Relaxed structures: F-43m AlAs(110) on Cmcm InI(010)

6 cells of AlAs(110) on 6 of InI(010), with [1-1-1] along [100]; the film is strained by +1.8% and −1.1% in the plane and −0.2% along its normal. The learned potential PET-MAD placed the film on the substrate, for up to three pairs of terminations. DFT then relaxed up to 6 Å on each side of the interface, with the rest of the substrate held and the rest of the film rigid, and the same atoms of each slab alone.

The interface (54 Al, 54 As, 48 I and 48 In atoms), relaxed in r2SCAN+rVV10:
204
Lattice="0 9.7038 0 -14.133 0 0 0 0 56" pbc="T T F"
In -12.947 4.851 6.873
In -8.236 4.851 6.873
In -3.525 4.851 6.873
In -12.947 9.703 6.873
In -8.236 9.703 6.873
In -3.525 9.703 6.873
I -10.589 2.431 7.446
I -5.878 2.431 7.446
I -1.167 2.431 7.446
I -10.589 7.283 7.446
I -5.878 7.283 7.446
I -1.167 7.283 7.446
I -12.952 0 10.081
I -8.241 0 10.081
I -3.53 0 10.081
I -12.952 4.852 10.081
I -8.241 4.852 10.081
I -3.53 4.852 10.081
In -10.606 2.416 10.661
In -5.895 2.416 10.661
In -1.184 2.416 10.661
In -10.606 7.268 10.661
In -5.895 7.268 10.661
In -1.184 7.268 10.661
In -12.955 2.426 13.176
In -8.244 2.426 13.176
In -3.533 2.426 13.176
In -12.955 7.278 13.176
In -8.244 7.278 13.176
In -3.533 7.278 13.176
I -10.6 0 13.764
I -5.889 0 13.764
I -1.178 0 13.764
I -10.6 4.852 13.764
I -5.889 4.852 13.764
I -1.178 4.852 13.764
I -12.955 2.426 16.384
I -8.244 2.426 16.384
I -3.533 2.426 16.384
I -12.955 7.278 16.384
I -8.244 7.278 16.384
I -3.533 7.278 16.384
In -10.6 0 16.972
In -5.889 0 16.972
In -1.178 0 16.972
In -10.6 4.852 16.972
In -5.889 4.852 16.972
In -1.178 4.852 16.972
In -12.955 0 19.49
In -8.244 0 19.49
In -3.533 0 19.49
In -12.955 4.852 19.49
In -8.244 4.852 19.49
In -3.533 4.852 19.49
I -10.6 2.426 20.079
I -5.889 2.426 20.079
I -1.178 2.426 20.079
I -10.6 7.278 20.079
I -5.889 7.278 20.079
I -1.178 7.278 20.079
I -12.955 0 22.698
I -8.244 0 22.698
I -3.533 0 22.698
I -12.955 4.852 22.698
I -8.244 4.852 22.698
I -3.533 4.852 22.698
In -10.6 2.426 23.286
In -5.889 2.426 23.286
In -1.178 2.426 23.286
In -10.6 7.278 23.286
In -5.889 7.278 23.286
In -1.178 7.278 23.286
In -8.304 2.004 25.71
In -12.86 2.245 25.652
In -12.928 6.782 25.689
In -3.637 2.134 25.76
In -3.459 6.945 25.858
In -8.365 7.049 25.905
I -1.095 9.679 26.179
I -5.934 9.577 26.286
I -5.93 4.793 26.42
I -1.069 4.684 26.557
I -10.652 0.026 26.666
I -10.633 4.77 26.687
I -3.766 2.012 28.999
I -3.143 7.404 29.071
I -7.883 7.577 29.151
In -1.11 0.158 29.398
In -5.562 5.222 29.786
In -11.405 2.573 29.942
I -7.621 2.552 30.552
I -11.939 9.15 30.753
I -0.395 3.207 30.857
In -5.028 0.893 31.358
In -9.509 7.275 31.465
In -1.743 6.418 31.717
As -6.139 6.21 32.723
As -10.88 2.985 32.774
As -1.441 9.323 32.766
As -3.806 2.89 32.89
As -13.279 6.233 32.867
Al -8.635 2.079 32.977
Al -1.492 2.083 33.003
Al -10.896 5.424 32.965
As -8.461 9.326 32.955
Al -3.892 5.334 33.125
Al -13.242 8.635 33.094
Al -6.114 8.62 33.069
As -7.264 2.961 34.849
Al -7.248 5.439 34.814
Al -11.963 2.236 34.859
As -0.202 2.948 34.913
Al -0.201 5.406 34.931
Al -2.512 8.65 34.902
As -11.921 9.491 34.948
Al -4.908 2.182 34.957
As -9.634 6.178 34.962
As -2.561 6.186 35.021
Al -9.596 8.624 34.993
As -4.854 9.44 34.996
Al -8.437 2.206 36.906
Al -1.371 2.173 36.934
As -10.796 2.958 36.918
As -13.138 6.203 36.933
As -6.115 6.178 36.903
Al -13.143 8.66 36.927
As -1.355 9.431 36.932
As -3.718 2.969 36.954
Al -10.802 5.393 36.958
Al -3.775 5.407 36.988
Al -6.086 8.624 36.953
As -8.412 9.458 36.964
Al -11.974 2.178 38.938
Al -4.908 2.178 38.938
As -7.252 2.967 38.938
As -0.185 2.967 38.938
Al -7.263 5.413 38.938
Al -0.197 5.413 38.938
As -9.607 6.202 38.938
As -2.541 6.202 38.938
Al -9.619 8.647 38.938
Al -2.552 8.647 38.938
As -11.963 9.437 38.938
As -4.896 9.437 38.938
Al -8.441 2.178 40.939
Al -1.374 2.178 40.939
As -10.785 2.967 40.938
As -3.719 2.967 40.938
Al -10.796 5.413 40.939
Al -3.73 5.413 40.939
As -13.141 6.202 40.938
As -6.074 6.202 40.938
Al -13.152 8.647 40.939
Al -6.086 8.647 40.939
As -8.43 9.437 40.938
As -1.363 9.437 40.938
Al -11.974 2.178 42.939
Al -4.908 2.178 42.939
As -7.252 2.967 42.938
As -0.185 2.967 42.938
Al -7.263 5.413 42.939
Al -0.197 5.413 42.939
As -9.607 6.202 42.938
As -2.541 6.202 42.938
Al -9.619 8.647 42.939
Al -2.552 8.647 42.939
As -11.963 9.437 42.938
As -4.896 9.437 42.938
Al -8.455 2.168 44.917
Al -1.388 2.168 44.917
Al -10.81 5.403 44.917
Al -3.744 5.403 44.917
Al -13.166 8.638 44.917
Al -6.099 8.638 44.917
As -10.807 2.952 44.955
As -3.741 2.952 44.955
As -13.163 6.186 44.955
As -6.096 6.186 44.955
As -8.452 9.421 44.955
As -1.385 9.421 44.955
As -7.238 2.965 46.915
As -0.172 2.965 46.915
As -9.594 6.199 46.915
As -2.527 6.199 46.915
As -11.949 9.434 46.915
As -4.883 9.434 46.915
Al -11.956 2.176 47.026
Al -4.89 2.176 47.026
Al -7.245 5.411 47.026
Al -0.179 5.411 47.026
Al -9.601 8.645 47.026
Al -2.534 8.645 47.026
Al -8.791 1.928 48.46
Al -1.725 1.928 48.46
Al -11.147 5.163 48.46
Al -4.08 5.163 48.46
Al -13.503 8.397 48.46
Al -6.436 8.397 48.46
As -10.912 2.866 49.137
As -3.845 2.866 49.137
As -13.267 6.101 49.137
As -6.201 6.101 49.137
As -8.556 9.336 49.137
As -1.49 9.336 49.137

The strained slab of F-43m AlAs(110) alone (54 Al and 54 As atoms), relaxed in r2SCAN+rVV10:
108
Lattice="0 9.7038 0 -14.133 0 0 0 0 30.24" pbc="T T F"
As -10.912 2.87 6.917
As -3.845 2.87 6.916
As -13.267 6.105 6.917
As -6.201 6.104 6.916
As -8.556 9.339 6.916
As -1.49 9.339 6.916
Al -8.785 1.934 7.594
Al -1.719 1.934 7.595
Al -11.141 5.168 7.595
Al -4.075 5.168 7.594
Al -13.496 8.403 7.594
Al -6.43 8.403 7.594
Al -11.957 2.184 9.036
Al -4.891 2.184 9.036
Al -7.246 5.419 9.036
Al -0.18 5.419 9.036
Al -9.601 8.654 9.036
Al -2.535 8.654 9.036
As -7.237 2.973 9.136
As -0.17 2.973 9.136
As -9.593 6.207 9.136
As -2.526 6.207 9.136
As -11.948 9.441 9.136
As -4.881 9.442 9.136
Al -8.45 2.174 11.14
Al -1.383 2.174 11.14
As -10.802 2.957 11.1
As -3.736 2.957 11.1
Al -10.805 5.408 11.14
Al -3.739 5.408 11.14
As -13.158 6.191 11.1
As -6.091 6.191 11.1
Al -13.161 8.643 11.14
Al -6.094 8.643 11.14
As -8.446 9.426 11.1
As -1.38 9.426 11.1
Al -11.972 2.18 13.119
Al -4.905 2.18 13.119
As -7.249 2.97 13.118
As -0.183 2.97 13.118
Al -7.261 5.415 13.119
Al -0.194 5.415 13.119
As -9.605 6.204 13.118
As -2.538 6.204 13.118
Al -9.616 8.649 13.119
Al -2.55 8.649 13.119
As -11.96 9.439 13.118
As -4.894 9.439 13.118
Al -8.438 2.18 15.119
Al -1.372 2.18 15.119
As -10.782 2.97 15.119
As -3.716 2.97 15.119
Al -10.794 5.415 15.119
Al -3.727 5.415 15.119
As -13.138 6.204 15.119
As -6.071 6.204 15.119
Al -13.149 8.649 15.119
Al -6.083 8.649 15.119
As -8.427 9.439 15.119
As -1.36 9.439 15.119
Al -11.972 2.18 17.119
Al -4.905 2.18 17.119
As -7.249 2.97 17.119
As -0.183 2.97 17.119
Al -7.261 5.415 17.119
Al -0.194 5.415 17.119
As -9.605 6.204 17.119
As -2.538 6.204 17.119
Al -9.616 8.649 17.119
Al -2.55 8.649 17.119
As -11.96 9.439 17.119
As -4.894 9.439 17.119
Al -8.452 2.171 19.097
Al -1.385 2.171 19.097
As -10.804 2.954 19.135
As -3.738 2.954 19.135
Al -10.808 5.405 19.097
Al -3.741 5.405 19.097
As -13.16 6.188 19.135
As -6.093 6.188 19.135
Al -13.163 8.64 19.097
Al -6.097 8.64 19.097
As -8.449 9.423 19.135
As -1.382 9.423 19.135
As -7.236 2.967 21.095
As -0.169 2.967 21.095
As -9.591 6.202 21.095
As -2.525 6.202 21.095
As -11.947 9.436 21.095
As -4.88 9.436 21.095
Al -11.954 2.178 21.207
Al -4.887 2.178 21.207
Al -7.243 5.413 21.207
Al -0.176 5.413 21.207
Al -9.598 8.647 21.207
Al -2.532 8.647 21.207
Al -8.789 1.93 22.64
Al -1.722 1.93 22.64
Al -11.144 5.165 22.64
Al -4.078 5.165 22.64
Al -13.5 8.399 22.64
Al -6.433 8.399 22.64
As -10.909 2.869 23.318
As -3.842 2.869 23.318
As -13.264 6.103 23.318
As -6.198 6.103 23.318
As -8.553 9.338 23.318
As -1.487 9.338 23.318
